Relaxed structures: Pm-3m NiAl(110) on P31c Si3N4(10-10)

4 cells of NiAl(110) on 1 of Si3N4(10-10), with [001] along [0001]; the film is strained by −1.8% and −4.2% in the plane and +1.3% along its normal. The learned potential PET-MAD placed the film on the substrate, for up to three pairs of terminations. DFT then relaxed up to 6 Å on each side of the interface, with the rest of the substrate held and the rest of the film rigid, and the same atoms of each slab alone.

The strained slab of Pm-3m NiAl(110) alone (24 Al and 24 Ni atoms), relaxed in r2SCAN+rVV10:
48
Lattice="5.6136 0 0 0 7.7442 0 0 0 24" pbc="T T F"
Al 0.271 2.865 6.714
Al 3.078 2.865 6.714
Al 0.271 6.737 6.714
Al 3.078 6.737 6.714
Ni 1.675 0.929 6.982
Ni 4.481 0.929 6.982
Ni 1.675 4.801 6.982
Ni 4.481 4.801 6.982
Al 0.271 0.928 8.901
Al 3.078 0.928 8.901
Ni 1.675 2.864 8.917
Ni 4.481 2.864 8.917
Al 0.271 4.8 8.901
Al 3.078 4.8 8.901
Ni 1.675 6.736 8.917
Ni 4.481 6.736 8.917
Ni 1.675 0.928 10.934
Ni 4.481 0.928 10.934
Ni 1.675 4.8 10.934
Ni 4.481 4.8 10.934
Al 0.271 2.864 10.958
Al 3.078 2.864 10.958
Al 0.271 6.736 10.958
Al 3.078 6.736 10.958
Al 0.271 0.928 13.014
Al 3.078 0.928 13.014
Ni 1.675 2.864 13.022
Ni 4.482 2.864 13.022
Al 0.271 4.8 13.014
Al 3.078 4.8 13.014
Ni 1.675 6.737 13.022
Ni 4.482 6.737 13.022
Ni 1.674 0.928 15.019
Ni 4.481 0.928 15.019
Ni 1.674 4.8 15.019
Ni 4.481 4.8 15.019
Al 0.271 2.864 15.065
Al 3.077 2.864 15.065
Al 0.271 6.736 15.065
Al 3.077 6.736 15.065
Ni 1.675 2.866 17.008
Ni 4.481 2.866 17.008
Ni 1.675 6.738 17.008
Ni 4.481 6.738 17.008
Al 0.271 0.931 17.199
Al 3.078 0.931 17.199
Al 0.271 4.804 17.199
Al 3.078 4.804 17.199

The interface (24 Al, 48 N, 24 Ni and 36 Si atoms), relaxed in r2SCAN+rVV10:
132
Lattice="5.6136 0 0 0 7.7442 0 0 0 44.8" pbc="T T F"
Si 5.57 0.753 6.583
N 1.598 1.053 6.725
N 2.188 3.832 6.86
N 4.275 1.631 7.055
N 0.08 6.882 7.074
Si 2.639 2.337 7.207
N 2.951 6.314 7.431
Si 1.681 7.311 7.685
Si 2.659 4.718 8.175
Si 4.455 6.425 8.194
Si 4.406 1.581 8.873
N 4.346 4.861 8.87
N 2.893 2.305 9.024
N 0.167 2.429 9.362
N 1.585 7.73 9.355
N 4.462 7.704 9.368
N 1.467 4.974 9.488
Si 5.582 4.106 9.8
Si 1.6 1.611 9.886
Si 1.617 6.413 10.438
Si 4.442 7.4 11.041
N 3.018 6.502 11.437
N 5.298 3.872 11.532
N 0.223 6.506 11.46
N 1.53 1.687 11.607
N 4.337 1.158 11.912
Si 5.612 2.301 12.183
Si 5.612 5.221 12.567
Si 2.806 1.349 12.733
Si 2.806 6.173 13.117
N 1.53 5.03 13.387
N 4.337 5.559 13.692
N 2.491 0 13.768
N 3.025 2.628 13.89
N 0.218 2.664 13.869
Si 1.64 3.558 14.304
Si 4.447 2.557 14.882
Si 4.447 5.501 15.425
Si 2.806 0.222 15.454
N 4.337 1.028 15.698
N 1.644 3.872 16.003
N 4.45 3.872 16.003
N 0.218 6.324 16.024
N 3.025 6.324 15.982
N 1.53 1.028 16.308
Si 5.612 0.222 16.553
Si 1.64 5.501 16.581
Si 1.64 2.557 17.125
Si 4.447 3.558 17.703
N 0.218 2.628 18.116
N 3.025 2.664 18.137
N 5.298 0 18.239
N 1.53 5.559 18.314
N 4.337 5.03 18.619
Si 5.612 6.173 18.89
Si 5.612 1.349 19.274
Si 2.806 5.221 19.439
Si 2.806 2.301 19.823
N 1.53 1.158 20.094
N 4.334 1.691 20.396
N 2.506 3.874 20.488
N 0.225 6.519 20.572
N 3.037 6.497 20.594
Si 1.645 7.425 20.993
Si 4.458 6.431 21.593
Si 4.441 1.648 22.129
Si 2.821 4.095 22.18
N 4.344 4.918 22.46
N 1.63 0.004 22.668
N 4.469 0.021 22.689
N 0.212 2.484 22.708
N 3.013 2.451 22.718
N 1.565 4.904 23.052
Si 1.598 1.62 23.267
Si 0.022 4.104 23.318
Si 1.629 6.454 23.822
Si 4.487 7.428 24.382
N 0.212 6.494 24.771
N 2.936 6.817 24.879
N 1.424 1.538 25.021
N 5.378 3.825 25.009
N 4.279 1.111 25.4
Si 5.565 2.278 25.723
Si 2.62 0.548 25.806
Al 0.013 5.253 26.106
Al 4.037 1.112 27.924
Ni 2.539 6.994 27.879
Al 1.132 1.097 28.021
Ni 5.415 3.077 27.956
Al 3.845 4.961 28.022
Ni 2.545 3.029 28.12
Ni 5.379 6.783 28.053
Al 1.13 3.012 30.018
Al 3.968 3.016 30.003
Ni 2.511 4.947 30.038
Al 1.167 6.866 29.962
Al 3.923 6.868 29.971
Ni 5.342 1.037 30.068
Ni 2.558 1.088 30.078
Ni 5.366 4.933 30.059
Ni 2.541 6.869 32.037
Ni 5.352 6.869 32.013
Al 1.144 1.065 32.084
Al 3.945 1.062 32.089
Ni 2.546 3.005 32.052
Ni 5.349 3.003 32.063
Al 1.139 4.94 32.085
Al 3.944 4.942 32.06
Ni 2.544 1.075 34.135
Ni 5.351 1.075 34.135
Al 1.14 3.011 34.127
Al 3.947 3.011 34.127
Ni 2.544 4.947 34.135
Ni 5.351 4.947 34.135
Al 1.14 6.883 34.127
Al 3.947 6.883 34.127
Ni 2.543 3.011 36.132
Ni 5.349 3.011 36.132
Ni 2.543 6.883 36.132
Ni 5.349 6.883 36.132
Al 1.139 1.075 36.178
Al 3.946 1.075 36.178
Al 1.139 4.947 36.178
Al 3.946 4.947 36.178
Ni 2.543 1.077 38.121
Ni 5.35 1.077 38.121
Ni 2.543 4.949 38.121
Ni 5.35 4.949 38.121
Al 1.14 3.014 38.312
Al 3.947 3.014 38.312
Al 1.14 6.887 38.312
Al 3.947 6.887 38.312
